Relaxed point defects in Ba6La2IrAl3O15 (Cmc21)

Each is one defect in a periodic cell, named by the atoms that it adds and removes. Nearby atoms may have rearranged, and its site needn't be the most stable one. Unless it was free, the lattice is the bulk crystal's, which may come from another functional.

Ba in place of one La atom (Al12Ba25Ir4La7O60, charge -1), relaxed in r2SCAN:
108
Lattice="-11.6663 0 0 -5.8332 -10.289 0 0 0 14.1492" pbc="T T T"
Ir -5.829 -3.516 0.086
O -13.502 -9.473 0.238
O -9.819 -9.464 0.238
O -14.85 -6.928 0.319
O -8.484 -6.919 0.303
O -13.119 -4.159 0.342
O -10.207 -4.154 0.33
Al -14.412 -8.375 1.231
Al -8.89 -8.373 1.221
O -4.343 -4.306 1.237
Al -11.66 -3.696 1.222
O -5.82 -1.867 1.244
Ba -2.991 -1.738 1.225
Ba -5.825 -6.79 1.336
O -7.306 -4.304 1.267
Ba -8.658 -1.728 1.251
O -11.643 -2.028 1.727
O -7.476 -9.131 1.908
O -15.79 -9.156 1.973
Ba -11.653 -9.845 2.403
O -9.984 -7.666 2.449
O -13.291 -7.643 2.436
La -14.216 -5.313 2.496
La -9.136 -5.333 2.49
O -11.662 -4.871 2.558
Ba -5.823 -3.418 3.414
Ba -11.696 -0.091 3.514
Ir -11.641 -6.791 3.576
O -4.472 -6.189 3.741
O -2.663 -3.264 3.726
O -7.351 -6.197 3.84
O -7.687 -0.821 3.78
O -3.929 -0.71 3.774
O -9.023 -3.379 3.859
Ba -14.508 -8.545 4.739
O -11.668 -8.431 4.735
Al -5.88 -6.603 4.725
O -13.09 -6.025 4.719
Ba -8.854 -8.549 4.773
O -10.201 -5.997 4.788
Al -8.599 -1.925 4.768
Al -3.095 -1.881 4.75
Ba -11.707 -3.524 4.915
O -5.838 -8.258 5.288
O -10.001 -1.164 5.48
O -1.681 -1.198 5.536
O -4.28 -2.527 5.942
Ba -5.864 -0.417 5.93
O -5.975 -5.391 6.04
La -8.403 -4.954 6.025
Ba -3.325 -4.96 5.998
O -7.493 -2.635 5.994
Ba -11.685 -6.906 6.928
Ba -5.809 -10.208 7.063
Ir -5.869 -3.482 7.159
O -13.498 -9.434 7.327
O -9.856 -9.429 7.323
O -8.526 -6.886 7.41
O -10.201 -4.146 7.435
O -13.101 -4.084 7.532
O -14.94 -6.954 7.578
Ba -3.023 -1.766 8.249
Al -8.917 -8.352 8.309
O -7.32 -4.286 8.349
O -5.845 -1.832 8.3
Ba -8.662 -1.707 8.333
Al -14.416 -8.401 8.381
Ba -5.837 -6.733 8.404
O -4.422 -4.239 8.42
Al -11.628 -3.678 8.36
O -11.568 -2.016 8.881
O -7.5 -9.109 8.992
O -15.741 -9.262 9.13
Ba -11.638 -9.849 9.49
La -14.206 -5.33 9.534
O -13.27 -7.658 9.572
O -10.006 -7.652 9.566
La -9.116 -5.329 9.574
O -11.624 -4.886 9.677
Ba -5.838 -3.373 10.491
Ba -0.049 -0.08 10.599
Ir -11.648 -6.789 10.715
O -7.28 -6.154 10.945
O -7.616 -0.867 10.882
O -3.962 -0.839 10.86
O -4.354 -6.169 10.963
O -8.981 -3.402 10.971
O -2.63 -3.404 10.966
Ba -14.491 -8.59 11.834
Al -5.824 -6.601 11.833
Ba -8.837 -8.558 11.86
O -11.653 -8.451 11.852
O -13.129 -6.007 11.886
O -10.168 -6.006 11.891
Al -8.569 -1.937 11.864
Al -3.067 -1.945 11.856
Ba -11.653 -3.519 11.979
O -5.839 -8.258 12.373
O -9.971 -1.164 12.555
O -1.679 -1.189 12.604
Ba -5.82 -0.459 13.022
La -8.361 -4.968 13.108
La -3.283 -4.984 13.094
O -4.197 -2.664 13.068
O -7.48 -2.643 13.115
O -5.826 -5.4 13.153
Ba -11.66 -6.909 14.022
Ba -5.804 -10.217 14.122

Ba in place of one Ir atom (Al12Ba25Ir3La8O60, charge -1), relaxed in r2SCAN:
108
Lattice="-11.6663 0 0 -5.8332 -10.289 0 0 0 14.1492" pbc="T T T"
O -14.774 -7.041 0.25
O -13.499 -9.562 0.295
O -9.837 -9.549 0.293
O -8.554 -7.031 0.264
O -13.088 -4.266 0.359
O -10.257 -4.273 0.351
Al -11.668 -3.731 1.24
Al -14.396 -8.426 1.256
Al -8.936 -8.422 1.26
Ba -8.695 -1.735 1.309
Ba -2.966 -1.724 1.287
O -7.477 -4.472 1.431
O -4.201 -4.493 1.425
Ba -5.834 -6.801 1.506
O -5.819 -1.779 1.529
O -11.662 -2.028 1.628
O -15.816 -9.142 1.983
O -7.519 -9.146 1.981
Ba -11.664 -9.82 2.484
O -13.306 -7.67 2.481
O -10.027 -7.671 2.487
La -14.157 -5.342 2.574
La -9.18 -5.345 2.575
O -11.667 -4.83 2.646
Ba -5.831 -3.451 3.42
Ba -11.673 -0.136 3.48
Ir -11.667 -6.785 3.661
O -7.752 -0.758 3.848
O -3.909 -0.749 3.848
O -9.067 -3.355 3.918
O -2.603 -3.352 3.907
O -7.306 -6.165 3.98
O -4.359 -6.169 3.986
Ba -14.507 -8.572 4.779
Ba -8.829 -8.569 4.791
O -11.669 -8.427 4.805
Al -5.835 -6.616 4.831
Al -8.606 -1.914 4.812
Al -3.06 -1.913 4.805
O -13.128 -6.015 4.861
O -10.206 -6.017 4.861
Ba -11.667 -3.505 4.972
O -5.839 -8.302 5.25
O -9.993 -1.173 5.569
O -1.668 -1.178 5.564
Ba -5.834 -0.442 5.926
La -8.368 -4.967 6.048
La -3.301 -4.972 6.05
O -7.466 -2.646 6
O -4.2 -2.648 5.994
O -5.836 -5.443 6.172
Ba -5.831 -10.16 7.026
Ba -11.668 -6.909 6.973
Ir -5.833 -3.499 7.141
O -13.471 -9.399 7.313
O -9.858 -9.405 7.32
O -14.86 -6.874 7.442
O -8.483 -6.872 7.443
O -13.125 -4.2 7.414
O -10.208 -4.199 7.413
O -5.831 -1.817 8.247
Ba -2.96 -1.702 8.247
Al -14.399 -8.328 8.315
Al -8.936 -8.327 8.32
O -7.31 -4.263 8.329
O -4.356 -4.262 8.33
Al -11.666 -3.717 8.281
Ba -8.705 -1.703 8.259
Ba -5.834 -6.78 8.487
O -11.665 -2.022 8.605
O -15.783 -9.11 9.015
O -7.545 -9.095 9.019
Ba -11.666 -9.82 9.464
O -13.3 -7.618 9.558
O -10.037 -7.621 9.561
La -14.201 -5.271 9.571
La -9.133 -5.275 9.571
O -11.666 -4.885 9.632
Ba -5.836 -3.316 10.35
Ba -11.675 -0.176 10.437
O -2.424 -3.167 10.641
Ir -11.669 -6.762 10.705
O -9.236 -3.175 10.651
O -7.283 -6.042 10.947
O -4.384 -6.043 10.95
O -7.604 -0.838 10.859
O -4.05 -0.823 10.854
Al -8.742 -1.85 11.719
Al -2.924 -1.847 11.714
Ba -14.556 -8.612 11.793
Ba -8.782 -8.607 11.807
Al -5.835 -6.652 11.788
O -11.672 -8.42 11.861
O -10.197 -5.951 11.866
O -13.136 -5.942 11.866
O -5.836 -8.369 12.034
Ba -11.667 -3.502 11.975
O -10.069 -0.927 12.371
O -1.597 -0.935 12.386
O -7.968 -2.664 13.037
O -3.709 -2.668 13.023
Ba -5.835 -0.366 13.004
La -8.445 -5.089 13.18
La -3.228 -5.095 13.184
O -5.836 -5.819 13.297
Ba -5.822 -10.096 14.03
Ba -11.669 -6.91 14.045
Ba -5.836 -3.42 13.98

La in place of one O atom (Al12Ba24Ir4La9O59, charge +1), loosely relaxed in r2SCAN:
108
Lattice="-11.6663 0 0 -5.8332 -10.289 0 0 0 14.1492" pbc="T T T"
O -13.431 -9.065 0.009
O -9.891 -9.18 0.069
Ir -5.618 -3.516 0.17
O -10.21 -4.407 0.303
O -13.19 -4.275 0.417
O -8.139 -6.85 0.623
O -15.164 -6.723 0.709
Al -11.64 -3.808 1.12
Ba -2.976 -1.591 1.133
Al -8.938 -8.315 1.241
Al -14.371 -8.249 1.22
O -11.531 -2.09 1.196
O -5.698 -1.792 1.175
Ba -8.672 -1.668 1.151
La -5.804 -6.057 1.331
O -7.273 -4.167 1.282
O -15.314 -9.473 2.037
O -7.999 -9.512 2.111
Ba -11.679 -9.797 2.349
O -10.086 -7.552 2.415
O -13.236 -7.527 2.42
La -9.136 -5.299 2.521
La -14.064 -5.25 2.577
O -11.616 -4.76 2.635
Ba -5.812 -8.662 2.825
Ba -5.869 -3.114 3.473
Ba -11.814 -1.271 3.522
Ir -11.655 -6.746 3.619
O -4.482 -5.66 3.686
O -7.254 -6.174 3.829
O -2.349 -3.127 3.779
O -7.569 -0.923 3.813
O -4.17 -0.911 3.809
O -9.114 -3.35 3.882
Ba -14.429 -8.726 4.743
O -11.669 -8.446 4.686
Al -5.748 -6.338 4.733
Ba -8.933 -8.66 4.755
O -10.151 -6.056 4.842
O -13.185 -6.022 4.817
Al -8.58 -1.946 4.792
Al -3.117 -1.888 4.783
Ba -11.596 -3.863 5.204
O -5.364 -7.898 5.363
O -9.955 -1.157 5.507
O -1.889 -0.986 5.625
O -7.485 -2.666 6.017
O -4.188 -2.707 5.955
Ba -5.84 -0.453 5.967
O -5.847 -5.275 6.108
La -8.335 -4.985 6.081
La -3.297 -4.969 6.118
Ba -5.81 -10.032 6.862
Ba -11.676 -7.033 6.99
Ir -5.827 -3.457 7.168
O -13.481 -9.344 7.26
O -9.929 -9.299 7.26
O -8.362 -6.895 7.397
O -14.822 -6.796 7.512
O -13.102 -4.16 7.454
O -10.202 -4.202 7.472
Ba -2.948 -1.648 8.243
Al -14.408 -8.309 8.304
Al -8.917 -8.312 8.271
O -7.307 -4.231 8.341
O -4.328 -4.229 8.337
O -5.809 -1.792 8.289
Ba -8.712 -1.674 8.287
Ba -5.799 -6.727 8.438
Al -11.65 -3.667 8.353
O -11.66 -1.965 8.668
O -7.588 -9.181 8.965
O -15.81 -9.091 8.972
Ba -11.639 -9.823 9.456
O -13.265 -7.615 9.523
O -10.015 -7.57 9.487
La -14.161 -5.287 9.569
La -9.118 -5.264 9.587
O -11.672 -4.794 9.715
Ba -5.828 -3.297 10.446
Ba -11.706 -0.081 10.473
Ir -11.63 -6.749 10.674
O -9.16 -3.25 10.798
O -7.686 -0.776 10.777
O -4.044 -0.885 10.857
O -4.336 -6.055 10.953
O -7.249 -5.974 10.968
O -2.554 -3.365 10.99
Ba -14.537 -8.606 11.707
O -11.597 -8.453 11.725
Al -8.694 -1.827 11.732
Ba -8.807 -8.587 11.758
Al -5.805 -6.544 11.797
O -10.112 -5.985 11.845
Al -3.057 -1.911 11.845
O -13.124 -6.018 11.878
Ba -11.638 -3.448 12.01
O -5.837 -8.238 12.117
O -10.051 -0.969 12.414
O -1.729 -1.046 12.57
Ba -5.879 -0.438 12.942
La -3.231 -4.976 13.015
O -7.727 -2.564 13.001
La -8.322 -4.873 13.085
O -4.111 -2.687 13.09
O -5.763 -5.403 13.194
Ba -11.597 -6.975 13.917
Ba -5.815 -10.081 14.049

La in place of one O atom (Al12Ba24Ir4La9O59, charge +3), loosely relaxed in r2SCAN:
108
Lattice="-11.6663 0 0 -5.8332 -10.289 0 0 0 14.1492" pbc="T T T"
Ba -5.849 -8.357 0.01
Ba -11.45 -1.149 0.029
O -13.38 -9.155 0.147
O -9.896 -9.146 0.142
O -10.301 -3.882 0.323
Ir -5.615 -3.579 0.272
O -13.231 -4.158 0.485
O -8.076 -6.831 0.647
O -15.241 -6.845 0.708
Al -14.46 -8.374 1.265
Al -8.849 -8.326 1.266
O -5.678 -1.856 1.279
Ba -8.418 -1.695 1.347
O -7.276 -4.152 1.39
Al -11.731 -3.822 1.353
Ba -2.981 -1.645 1.352
O -15.76 -9.503 1.668
O -7.542 -9.412 1.741
La -5.848 -5.903 1.739
O -11.813 -2.307 2.22
Ba -11.608 -9.768 2.422
O -9.94 -7.649 2.532
O -11.618 -5.067 2.547
O -13.385 -7.727 2.564
La -14.09 -5.404 2.618
La -9.165 -5.305 2.603
Ba -11.647 -0.005 3.508
Ir -11.652 -6.844 3.662
Ba -5.792 -3.085 3.688
O -7.238 -6.104 3.813
O -4.481 -5.997 3.761
O -2.746 -3.393 3.844
O -7.557 -0.876 3.796
O -4.003 -0.825 3.82
O -9.011 -3.356 3.932
O -11.644 -8.459 4.825
Al -5.828 -6.551 4.791
O -13.15 -6.024 4.798
O -10.176 -6.004 4.787
Al -8.565 -1.885 4.805
Al -3.042 -1.911 4.785
Ba -14.446 -8.641 4.912
Ba -8.845 -8.562 4.878
Ba -11.661 -3.432 4.856
O -5.771 -8.215 5.25
O -1.63 -1.153 5.454
O -9.914 -1.023 5.479
O -7.44 -2.604 6.013
O -4.153 -2.608 6.024
Ba -5.791 -0.397 6.004
O -5.824 -5.378 6.103
La -8.37 -4.9 6.068
La -3.289 -4.929 6.069
Ba -5.823 -10.159 7.047
Ba -11.656 -6.836 6.977
Ir -5.809 -3.471 7.154
O -13.472 -9.403 7.32
O -9.772 -9.424 7.317
O -14.874 -6.882 7.411
O -8.465 -6.857 7.358
O -13.124 -4.163 7.368
O -10.196 -4.083 7.381
Al -11.674 -3.662 8.242
Al -14.394 -8.321 8.312
Al -8.902 -8.282 8.291
O -7.306 -4.237 8.304
O -4.324 -4.247 8.321
O -5.8 -1.811 8.272
Ba -2.957 -1.682 8.293
Ba -8.663 -1.645 8.297
Ba -5.825 -6.746 8.438
O -11.771 -1.998 8.719
O -7.524 -9.027 9.03
O -15.754 -9.119 9.057
Ba -11.606 -9.813 9.436
O -13.249 -7.57 9.492
O -10.026 -7.543 9.491
La -14.206 -5.275 9.532
La -9.115 -5.207 9.556
O -11.668 -4.889 9.555
Ba -5.817 -3.241 10.439
Ba -0.071 -0.089 10.52
Ir -11.639 -6.757 10.682
O -9.245 -3.188 10.79
O -7.551 -0.838 10.785
O -4.006 -0.873 10.948
O -4.364 -5.899 10.967
O -7.27 -5.593 11.03
O -2.587 -3.395 11.021
Ba -14.439 -8.664 11.674
Ba -8.886 -8.615 11.729
Al -5.866 -6.339 11.719
Al -8.649 -1.813 11.721
O -11.646 -8.456 11.762
O -6.047 -8.059 11.791
Ba -11.677 -3.668 11.833
O -13.141 -6.032 11.898
O -10.13 -5.979 11.898
Al -3.054 -1.955 11.922
O -9.917 -0.771 12.328
O -1.672 -1.13 12.612
O -7.731 -2.567 13.025
Ba -5.841 -0.47 13.009
La -3.247 -5.005 13.064
La -8.354 -4.81 13.152
O -4.103 -2.73 13.191
O -5.771 -5.568 13.365
Ba -11.638 -7.041 13.971

La in place of one O atom (Al12Ba24Ir4La9O59, charge -1, atomic moments summing to 1.2 μB), loosely relaxed in r2SCAN:
108
Lattice="-11.6663 0 0 -5.8332 -10.289 0 0 0 14.1492" pbc="T T T"
Ba -5.831 -10.2 0.002
O -8.45 -6.912 0.134
Ir -5.836 -3.482 0.071
O -9.781 -9.53 0.167
O -13.526 -9.473 0.271
O -14.87 -6.908 0.317
O -13.145 -4.149 0.306
O -10.222 -4.083 0.339
Al -8.956 -8.304 1.05
Al -14.443 -8.356 1.23
O -7.331 -4.26 1.202
Al -11.705 -3.668 1.202
O -5.836 -1.837 1.216
Ba -3.006 -1.728 1.227
O -4.362 -4.276 1.254
Ba -8.667 -1.691 1.253
Ba -5.861 -6.76 1.361
O -11.748 -2.015 1.737
O -7.583 -8.986 1.885
O -15.817 -9.128 1.983
O -10.226 -7.48 2.089
Ba -11.66 -9.854 2.363
O -13.33 -7.624 2.442
La -9.119 -5.234 2.43
La -14.255 -5.314 2.511
O -11.708 -4.855 2.531
Ba -5.836 -3.43 3.418
Ba -0.099 -0.044 3.547
Ir -11.72 -6.743 3.554
O -7.236 -5.934 3.731
O -8.938 -3.4 3.807
O -7.47 -0.911 3.786
O -3.907 -0.827 3.777
O -4.392 -6.141 3.893
O -2.643 -3.398 3.882
Ba -9.01 -8.369 4.154
Ba -14.505 -8.608 4.707
O -11.733 -8.419 4.713
O -10.218 -5.94 4.732
Al -8.482 -1.971 4.711
Al -5.915 -6.694 4.766
O -13.144 -6.008 4.801
Al -3.049 -1.944 4.801
Ba -11.646 -3.49 4.863
O -9.938 -1.161 5.147
O -1.633 -1.299 5.621
La -8.333 -5.056 6.02
La -3.321 -5.011 6.023
O -7.453 -2.682 6.005
O -4.198 -2.65 5.997
Ba -5.77 -0.412 5.967
O -5.85 -5.384 6.087
La -7.427 -9.121 6.416
Ba -11.669 -6.87 6.887
Ir -5.799 -3.517 7.158
Ba -10.857 -0.296 7.241
O -13.632 -9.557 7.347
O -13.083 -4.198 7.388
O -10.168 -4.056 7.43
O -9.847 -9.423 7.51
O -14.723 -6.868 7.467
O -8.559 -6.851 7.616
O -4.307 -4.297 8.32
Al -11.662 -3.719 8.31
O -5.748 -1.858 8.337
Ba -2.903 -1.754 8.312
Al -14.377 -8.346 8.362
O -7.253 -4.323 8.368
Al -9.022 -8.282 8.541
Ba -5.77 -6.762 8.506
Ba -8.371 -1.93 8.481
O -11.791 -2.135 9.019
O -7.579 -8.997 9.195
O -15.725 -8.992 9.261
Ba -11.659 -9.851 9.537
O -13.223 -7.646 9.543
La -14.178 -5.331 9.563
La -9.124 -5.305 9.598
O -11.644 -4.928 9.612
O -10.102 -7.602 9.708
Ba -5.706 -3.434 10.515
Ba -0.048 -0.025 10.573
Ir -11.695 -6.749 10.749
O -2.716 -3.361 10.925
O -8.988 -3.339 10.937
O -7.639 -0.834 10.883
O -3.972 -0.781 10.893
O -7.317 -6.115 10.995
O -4.402 -6.098 10.964
Ba -14.527 -8.552 11.82
Ba -8.829 -8.533 11.896
O -11.714 -8.403 11.894
Al -5.85 -6.577 11.863
O -13.217 -5.943 11.857
O -10.231 -5.908 11.902
Ba -11.688 -3.454 11.906
Al -8.579 -1.899 11.876
Al -3.074 -1.902 11.862
O -5.833 -8.239 12.38
O -1.651 -1.187 12.575
O -9.978 -1.13 12.576
Ba -5.848 -0.428 13.015
La -8.386 -4.916 13.078
La -3.319 -4.949 13.102
O -7.478 -2.61 13.099
O -4.192 -2.619 13.08
O -5.838 -5.375 13.172
Ba -11.755 -6.812 14.003

La in place of one O atom (Al12Ba24Ir4La9O59, charge +2, atomic moments summing to 0.6 μB), loosely relaxed in r2SCAN:
108
Lattice="-11.6663 0 0 -5.8332 -10.289 0 0 0 14.1492" pbc="T T T"
Ba -11.304 -1.144 -0.001
O -13.395 -9.165 0.136
Ba -5.972 -8.326 0.054
O -9.959 -9.237 0.171
Ir -5.62 -3.593 0.206
O -10.294 -3.868 0.344
O -8.285 -6.871 0.497
O -13.213 -4.195 0.494
O -15.2 -6.838 0.693
O -5.688 -1.877 1.245
Al -14.462 -8.378 1.26
Al -8.919 -8.354 1.253
O -7.254 -4.226 1.336
Ba -2.98 -1.664 1.313
Al -11.723 -3.815 1.361
Ba -8.372 -1.763 1.431
O -15.775 -9.491 1.671
O -7.61 -9.402 1.789
La -5.626 -5.854 1.785
O -11.845 -2.289 2.204
Ba -11.612 -9.795 2.41
O -13.367 -7.74 2.556
O -9.948 -7.671 2.55
La -9.098 -5.344 2.563
O -11.57 -5.059 2.556
La -14.057 -5.403 2.659
Ba -5.835 -10.278 3.501
Ir -11.625 -6.846 3.663
Ba -5.755 -3.089 3.674
O -7.159 -6.067 3.794
O -7.542 -0.859 3.821
O -4 -0.862 3.816
O -4.348 -6.224 3.906
O -8.963 -3.351 3.883
O -2.698 -3.426 3.934
O -11.641 -8.465 4.822
Al -5.817 -6.593 4.826
O -13.099 -6.02 4.826
O -10.139 -6.01 4.771
Al -8.555 -1.892 4.8
Al -3.032 -1.92 4.807
Ba -14.446 -8.607 4.884
Ba -8.817 -8.594 4.866
Ba -11.635 -3.434 4.854
O -5.919 -8.246 5.317
O -9.935 -1.056 5.436
O -1.637 -1.133 5.475
La -8.362 -4.903 6.05
O -7.456 -2.604 6.031
O -4.154 -2.604 6.043
Ba -5.801 -0.401 6.002
O -5.819 -5.38 6.109
La -3.28 -4.939 6.065
Ba -11.632 -6.838 6.969
Ba -5.785 -10.181 7.054
Ir -5.808 -3.469 7.16
O -13.492 -9.415 7.318
O -9.806 -9.394 7.316
O -14.886 -6.893 7.403
O -8.52 -6.812 7.372
O -13.125 -4.164 7.375
O -10.201 -4.069 7.36
Al -11.671 -3.661 8.238
Al -14.403 -8.325 8.311
Al -8.915 -8.262 8.282
O -7.304 -4.237 8.303
O -4.324 -4.242 8.328
O -5.794 -1.808 8.276
Ba -8.666 -1.652 8.299
Ba -2.952 -1.678 8.287
Ba -5.832 -6.757 8.446
O -11.779 -2.004 8.728
O -7.497 -8.986 8.947
O -15.765 -9.107 9.072
Ba -11.603 -9.801 9.441
O -13.256 -7.57 9.488
O -10.014 -7.552 9.521
La -14.202 -5.266 9.54
La -9.107 -5.203 9.554
O -11.661 -4.885 9.552
Ba -5.806 -3.239 10.447
Ba -0.179 -0.066 10.517
Ir -11.643 -6.749 10.682
O -9.259 -3.151 10.715
O -7.511 -0.867 10.779
O -3.935 -0.81 10.945
O -4.356 -5.906 10.974
O -7.254 -5.559 11.031
O -2.575 -3.355 10.985
Ba -14.485 -8.627 11.67
Al -5.865 -6.335 11.731
Al -8.698 -1.778 11.671
Ba -8.924 -8.547 11.796
O -11.661 -8.443 11.772
O -6.077 -8.048 11.79
Ba -11.67 -3.647 11.826
O -13.142 -6.006 11.889
O -10.142 -5.951 11.887
Al -3.028 -1.929 11.924
O -9.972 -0.69 12.164
O -1.635 -1.177 12.686
Ba -5.889 -0.497 13.018
La -3.251 -4.986 13.079
O -7.946 -2.481 13.082
La -8.322 -4.786 13.182
O -4.098 -2.703 13.156
O -5.758 -5.611 13.384
Ba -11.651 -7.022 13.979

La in place of one O atom (Al12Ba24Ir4La9O59, charge -2, atomic moments summing to 0.6 μB), loosely relaxed in r2SCAN:
108
Lattice="-11.6663 0 0 -5.8332 -10.289 0 0 0 14.1492" pbc="T T T"
O -8.444 -6.925 0.108
Ir -5.839 -3.488 0.07
O -9.778 -9.543 0.159
O -13.525 -9.477 0.266
O -14.876 -6.922 0.315
O -13.145 -4.165 0.29
O -10.226 -4.082 0.336
Al -8.953 -8.31 1.034
Al -14.443 -8.367 1.231
O -7.34 -4.264 1.192
Al -11.714 -3.671 1.191
O -5.847 -1.84 1.213
Ba -3.004 -1.728 1.223
O -4.364 -4.276 1.256
Ba -8.659 -1.692 1.251
Ba -5.865 -6.776 1.39
O -11.78 -2.015 1.699
O -7.542 -9.008 1.805
O -15.811 -9.151 1.978
O -10.259 -7.458 2.02
Ba -11.638 -9.848 2.361
O -13.338 -7.636 2.448
La -9.123 -5.229 2.435
La -14.261 -5.323 2.518
O -11.718 -4.842 2.53
Ba -5.837 -3.441 3.43
Ir -11.722 -6.74 3.544
Ba -0.086 -0.065 3.553
O -7.224 -5.898 3.72
O -3.893 -0.854 3.742
O -8.96 -3.349 3.767
O -7.468 -0.894 3.783
O -4.387 -6.135 3.905
O -2.631 -3.406 3.889
Ba -8.952 -8.323 4.05
Ba -14.523 -8.62 4.717
O -11.72 -8.416 4.696
O -10.222 -5.921 4.713
Al -8.475 -1.956 4.714
Al -5.931 -6.725 4.773
O -13.141 -6.016 4.809
Al -3.03 -1.94 4.797
Ba -11.639 -3.502 4.879
O -9.912 -1.126 5.186
O -1.608 -1.307 5.61
La -8.319 -5.097 6.028
La -3.329 -5.015 6.023
O -7.432 -2.681 5.98
O -4.183 -2.64 5.995
Ba -5.726 -0.389 5.966
O -5.839 -5.362 6.084
La -7.517 -9.003 6.394
Ba -11.626 -6.902 6.877
Ir -5.794 -3.499 7.156
Ba -10.961 -0.295 7.231
O -13.595 -9.523 7.336
O -13.088 -4.202 7.392
O -10.176 -4.058 7.438
O -14.733 -6.858 7.485
O -9.859 -9.442 7.598
O -8.546 -6.849 7.694
O -4.306 -4.287 8.326
Al -11.669 -3.725 8.314
O -5.751 -1.837 8.348
Ba -2.917 -1.738 8.319
Al -14.377 -8.345 8.358
O -7.257 -4.313 8.36
Ba -8.385 -1.906 8.444
Ba -5.775 -6.752 8.506
Al -8.998 -8.301 8.596
O -11.82 -2.152 9.045
O -7.554 -9.027 9.238
O -15.715 -9.016 9.252
Ba -11.665 -9.84 9.549
O -13.237 -7.645 9.557
La -14.182 -5.33 9.559
La -9.129 -5.313 9.595
O -11.651 -4.934 9.618
O -10.086 -7.613 9.758
Ba -5.713 -3.432 10.5
Ba -11.677 -0.04 10.595
Ir -11.7 -6.75 10.759
O -2.723 -3.367 10.933
O -8.996 -3.339 10.932
O -7.651 -0.831 10.886
O -3.981 -0.782 10.912
O -7.318 -6.11 11.006
O -4.4 -6.103 10.972
Ba -14.528 -8.546 11.823
Ba -8.808 -8.549 11.906
O -11.724 -8.402 11.91
Al -5.851 -6.579 11.866
O -13.231 -5.94 11.851
O -10.242 -5.902 11.912
Ba -11.691 -3.46 11.906
Al -8.58 -1.907 11.873
Al -3.076 -1.908 11.866
O -5.827 -8.244 12.372
O -1.648 -1.194 12.57
O -9.972 -1.143 12.585
Ba -5.851 -0.431 13.016
La -3.328 -4.955 13.106
La -8.391 -4.922 13.072
O -7.474 -2.616 13.092
O -4.189 -2.622 13.089
O -5.836 -5.388 13.185
Ba -11.772 -6.803 14.003
Ba -5.826 -10.196 14.145

La in place of one Ba atom (Al12Ba23Ir4La9O60, charge +1), relaxed in r2SCAN:
108
Lattice="-11.6663 0 0 -5.8332 -10.289 0 0 0 14.1492" pbc="T T T"
Ir -5.832 -3.517 0.082
O -13.503 -9.456 0.241
O -9.826 -9.46 0.246
O -14.854 -6.908 0.345
O -8.478 -6.91 0.345
O -10.203 -4.162 0.35
O -13.127 -4.163 0.35
Al -14.413 -8.363 1.239
Al -8.918 -8.364 1.244
Al -11.665 -3.716 1.231
O -5.83 -1.862 1.236
Ba -8.664 -1.741 1.208
Ba -2.996 -1.738 1.193
O -7.31 -4.3 1.254
O -4.353 -4.3 1.254
Ba -5.832 -6.774 1.356
O -11.666 -2.053 1.758
O -15.792 -9.146 1.973
O -7.539 -9.143 1.981
Ba -11.664 -9.83 2.391
O -13.3 -7.635 2.468
O -10.03 -7.636 2.471
La -14.216 -5.311 2.502
La -9.114 -5.314 2.502
O -11.665 -4.909 2.573
Ba -5.831 -3.394 3.405
Ba -11.668 -0.077 3.496
Ir -11.665 -6.795 3.642
O -7.287 -6.118 3.886
O -4.375 -6.118 3.888
O -8.914 -3.329 3.864
O -2.749 -3.329 3.863
O -7.508 -0.742 3.998
O -4.161 -0.743 3.999
Ba -14.512 -8.531 4.744
O -11.667 -8.493 4.812
Ba -8.819 -8.53 4.755
Al -5.832 -6.58 4.77
O -13.149 -5.972 4.795
O -10.18 -5.973 4.793
Al -8.534 -1.888 4.814
Al -3.13 -1.887 4.811
Ba -11.664 -3.482 4.88
O -5.834 -8.246 5.278
O -9.972 -1.159 5.472
O -1.69 -1.156 5.465
La -8.364 -4.947 6.046
La -3.299 -4.949 6.046
La -5.834 -0.395 5.971
O -5.832 -5.402 6.118
O -7.416 -2.553 6.053
O -4.247 -2.554 6.051
Ba -11.665 -6.868 6.938
Ba -5.83 -10.219 7.017
Ir -5.831 -3.484 7.152
O -13.375 -9.469 7.261
O -9.955 -9.471 7.267
O -14.821 -6.945 7.352
O -8.511 -6.945 7.355
O -13.126 -4.139 7.404
O -10.204 -4.138 7.402
O -5.831 -1.769 8.191
Al -14.366 -8.395 8.255
Al -8.964 -8.395 8.26
O -7.31 -4.302 8.321
O -4.354 -4.303 8.322
Al -11.664 -3.698 8.294
Ba -8.689 -1.725 8.337
Ba -2.973 -1.723 8.328
Ba -5.831 -6.796 8.407
O -11.664 -2.038 8.822
O -15.75 -9.215 8.943
O -7.58 -9.21 8.95
Ba -11.664 -9.854 9.524
O -13.299 -7.659 9.509
O -10.032 -7.66 9.514
La -14.202 -5.34 9.572
La -9.128 -5.341 9.572
O -11.665 -4.901 9.613
Ba -5.832 -3.382 10.45
Ba -11.669 -0.075 10.559
Ir -11.665 -6.796 10.682
O -4.002 -0.87 10.848
O -7.291 -6.165 10.929
O -4.372 -6.163 10.931
O -9.006 -3.407 10.943
O -2.654 -3.407 10.94
O -7.662 -0.869 10.854
Ba -14.487 -8.583 11.826
Ba -8.845 -8.581 11.837
O -11.666 -8.445 11.837
Al -5.832 -6.606 11.82
Al -3.078 -1.952 11.845
O -13.145 -6.015 11.862
O -10.185 -6.016 11.862
Al -8.585 -1.951 11.851
Ba -11.664 -3.528 11.963
O -5.833 -8.275 12.329
O -9.98 -1.182 12.569
O -1.683 -1.179 12.563
Ba -5.833 -0.459 13.022
La -8.37 -4.985 13.109
La -3.294 -4.987 13.108
O -7.479 -2.662 13.086
O -4.185 -2.664 13.08
O -5.832 -5.413 13.152
Ba -11.665 -6.912 14.013
Ba -5.828 -10.213 14.108
